Relaxed point defects in HgY2O4 (P-3m1)

Each is one defect in a periodic cell, named by the atoms that it adds and removes. Nearby atoms may have rearranged, and its site needn't be the most stable one. Unless it was free, the lattice is the bulk crystal's, which may come from another functional.

Mg in place of one Y atom (Hg7MgO28Y13, charge -1), relaxed in r2SCAN:
49
Lattice="1.8406 9.5642 0 -7.3625 6.3761 0 -1.8406 3.1881 9.4512" pbc="T T T"
O -3.701 4.274 0.813
O -3.644 10.639 0.809
O -5.535 13.778 0.814
O 0.004 4.115 0.858
O -1.845 7.441 0.862
O -5.643 7.516 0.872
O 0.127 10.688 0.864
Mg -0.004 2.133 1.026
Y -5.564 5.345 1.467
Y -1.816 5.273 1.462
Y -3.725 8.511 1.469
Y 0.023 8.534 1.468
Y -5.53 11.636 1.458
Y -1.786 11.706 1.46
O -0.009 6.333 2.71
O -3.716 6.405 2.711
O -1.796 9.584 2.734
O -3.675 12.755 2.717
O -2.091 3.351 2.817
O -5.236 9.726 2.845
O -5.533 15.606 2.853
Hg -3.727 6.41 4.692
Hg -1.814 9.585 4.715
Hg -7.337 12.731 4.69
Hg -3.678 12.746 4.699
Hg -1.914 3.211 4.76
Hg -5.426 9.611 4.79
Hg -5.523 15.841 4.796
O -1.819 3.119 6.735
O -3.726 6.405 6.674
O -1.847 9.574 6.703
O -3.684 12.739 6.694
O -7.303 12.773 6.672
O -5.533 9.55 6.77
O -5.516 15.964 6.775
Y -5.528 7.448 8.012
Y -1.84 7.44 7.98
Y -7.363 10.623 7.999
Y -3.688 10.626 8.034
Y -5.508 13.821 8.006
Y -1.832 13.806 7.991
Y -7.359 16.999 8.012
O -1.843 5.321 8.448
O -7.374 8.525 8.638
O -3.656 8.498 8.623
O -5.534 11.685 8.627
O -1.853 11.699 8.625
O -7.376 14.85 8.607
O -3.646 14.872 8.612

Mg in place of one Y atom (Hg7MgO28Y13, charge +1), loosely relaxed in r2SCAN:
49
Lattice="1.8406 9.5642 0 -7.3625 6.3761 0 -1.8406 3.1881 9.4512" pbc="T T T"
O -6.319 7.917 0.321
O -0.052 4.169 0.823
O -5.511 13.77 0.85
O -3.683 4.257 0.875
O -1.813 7.466 0.874
O -3.655 10.629 0.851
O 0.076 10.707 0.859
Y -5.569 5.237 1.517
Y -1.818 5.313 1.452
Y -3.642 8.555 1.483
Y 0.057 8.56 1.476
Y -5.573 11.606 1.451
Y -1.793 11.699 1.474
Mg -0.232 2.29 1.682
O 0.008 6.361 2.724
O -3.876 6.497 2.712
O -5.589 9.409 2.651
O -5.435 15.979 2.74
O -1.814 3.201 2.763
O -1.864 9.566 2.751
O -3.697 12.772 2.767
Hg -5.495 9.456 4.631
Hg -1.84 3.168 4.738
Hg -3.703 6.392 4.718
Hg -1.831 9.56 4.747
Hg -7.33 12.754 4.702
Hg -5.458 15.965 4.731
Hg -3.682 12.751 4.759
O -5.453 9.507 6.628
O -1.807 3.149 6.722
O -3.52 6.285 6.715
O -1.795 9.559 6.734
O -7.303 12.738 6.689
O -5.488 15.972 6.729
O -3.674 12.719 6.752
Y -7.24 10.558 7.725
Y -5.501 7.425 8.025
Y -1.803 7.463 8.024
Y -3.639 10.618 8.022
Y -5.505 13.791 8.01
Y -7.317 17.007 8.019
Y -1.826 13.78 8.051
O -1.64 5.21 8.61
O -3.668 8.499 8.613
O -1.808 11.689 8.646
O -7.341 14.861 8.623
O -3.658 14.866 8.618
O -7.302 8.579 8.692
O -5.551 11.604 8.671

Mg in place of one Y atom (Hg7MgO28Y13, charge +3), loosely relaxed in r2SCAN:
49
Lattice="1.8406 9.5642 0 -7.3625 6.3761 0 -1.8406 3.1881 9.4512" pbc="T T T"
O -6.378 7.944 0.269
O -0.065 4.146 0.806
O 0.078 10.723 0.844
O -5.504 13.772 0.849
O -3.676 4.241 0.868
O -1.794 7.465 0.87
O -3.658 10.632 0.857
Y -1.832 5.318 1.496
Y -3.612 8.549 1.519
Y 0.067 8.556 1.494
Y -5.571 11.61 1.466
Y -1.799 11.698 1.523
Y -5.541 5.214 1.557
Mg -0.239 2.291 1.737
O -5.64 9.364 2.623
O 0.018 6.34 2.72
O -3.845 6.478 2.71
O -1.854 9.559 2.749
O -5.455 15.989 2.738
O -1.815 3.187 2.775
O -3.709 12.75 2.771
Hg -5.499 9.432 4.61
Hg -3.699 6.392 4.721
Hg -1.822 9.564 4.746
Hg -7.328 12.756 4.699
Hg -5.456 15.975 4.735
Hg -1.849 3.182 4.751
Hg -3.694 12.741 4.764
O -5.42 9.517 6.612
O -1.83 3.179 6.736
O -3.541 6.3 6.724
O -1.781 9.579 6.734
O -7.312 12.767 6.691
O -5.465 15.989 6.738
O -3.676 12.716 6.758
Y -7.206 10.55 7.669
Y -1.799 7.494 7.943
Y -5.494 7.421 8.029
Y -3.644 10.623 8.001
Y -5.517 13.774 8.006
Y -1.849 13.77 7.986
Y -7.31 17.022 8.007
O -1.636 5.209 8.595
O -3.644 8.494 8.629
O -3.658 14.845 8.623
O -7.344 14.871 8.631
O -7.303 8.613 8.71
O -5.568 11.595 8.7
O -1.81 11.691 8.651

Mg in place of one Y atom (Hg7MgO28Y13, atomic moments summing to 0.9 μB), loosely relaxed in r2SCAN:
49
Lattice="1.8406 9.5642 0 -7.3625 6.3761 0 -1.8406 3.1881 9.4512" pbc="T T T"
O -3.71 4.278 0.804
O -3.643 10.639 0.806
O -5.526 13.788 0.81
O 0 4.101 0.856
O -1.841 7.441 0.851
O -5.646 7.509 0.854
O 0.128 10.7 0.868
Mg 0.003 2.128 1.034
Y -5.564 5.343 1.489
Y -1.814 5.283 1.459
Y -3.712 8.506 1.463
Y 0.016 8.524 1.477
Y -5.531 11.636 1.459
Y -1.802 11.71 1.473
O 0.004 6.334 2.702
O -3.724 6.405 2.701
O -1.794 9.596 2.725
O -3.685 12.756 2.713
O -2.126 3.365 2.81
O -5.231 9.712 2.826
O -5.542 15.625 2.84
Hg -3.73 6.401 4.683
Hg -1.811 9.59 4.709
Hg -7.338 12.733 4.684
Hg -3.679 12.752 4.696
Hg -1.928 3.222 4.754
Hg -5.419 9.608 4.775
Hg -5.522 15.845 4.788
O -1.805 3.119 6.728
O -3.722 6.386 6.669
O -1.842 9.588 6.7
O -7.319 12.772 6.67
O -3.679 12.75 6.691
O -5.532 9.542 6.756
O -5.506 15.967 6.769
Y -5.516 7.443 7.988
Y -1.84 7.446 7.961
Y -7.349 10.632 7.967
Y -3.684 10.629 8.021
Y -5.516 13.817 7.99
Y -1.841 13.801 7.955
Y -7.365 16.992 7.993
O -1.846 5.314 8.452
O -7.368 8.524 8.628
O -3.655 8.497 8.621
O -5.531 11.687 8.621
O -1.845 11.709 8.632
O -7.379 14.855 8.611
O -3.646 14.866 8.615

Mg in place of one Y atom (Hg7MgO28Y13, charge +2, atomic moments summing to 0.9 μB), loosely relaxed in r2SCAN:
49
Lattice="1.8406 9.5642 0 -7.3625 6.3761 0 -1.8406 3.1881 9.4512" pbc="T T T"
O -6.434 7.975 0.244
O -0.058 4.104 0.79
O 0.114 10.741 0.832
O -3.675 4.238 0.877
O -1.783 7.463 0.87
O -3.661 10.609 0.863
O -5.492 13.778 0.865
Y -5.576 11.593 1.443
Y -1.808 5.301 1.456
Y -3.572 8.542 1.521
Y 0.078 8.573 1.48
Y -1.793 11.682 1.482
Y -5.532 5.191 1.573
Mg -0.278 2.295 1.79
O -5.638 9.328 2.582
O 0.024 6.338 2.716
O -3.832 6.473 2.731
O -5.408 16.07 2.707
O -1.838 3.21 2.786
O -1.812 9.571 2.769
O -3.686 12.731 2.792
Hg -5.493 9.378 4.566
Hg -3.682 6.379 4.74
Hg -7.34 12.748 4.694
Hg -5.446 16.029 4.711
Hg -1.871 3.192 4.76
Hg -1.805 9.573 4.765
Hg -3.695 12.731 4.783
O -5.418 9.487 6.568
O -1.82 3.187 6.746
O -3.524 6.283 6.744
O -7.329 12.735 6.689
O -5.497 16.009 6.715
O -1.8 9.583 6.756
O -3.704 12.716 6.78
Y -7.157 10.519 7.586
Y -5.52 7.421 8.041
Y -1.824 7.516 7.975
Y -3.637 10.632 8.034
Y -5.533 13.792 8.022
Y -1.893 13.784 8.02
Y -7.304 17.029 8.036
O -1.582 5.169 8.584
O -3.682 8.508 8.611
O -7.356 14.873 8.629
O -3.691 14.865 8.622
O -7.302 8.668 8.736
O -5.608 11.572 8.702
O -1.801 11.702 8.655
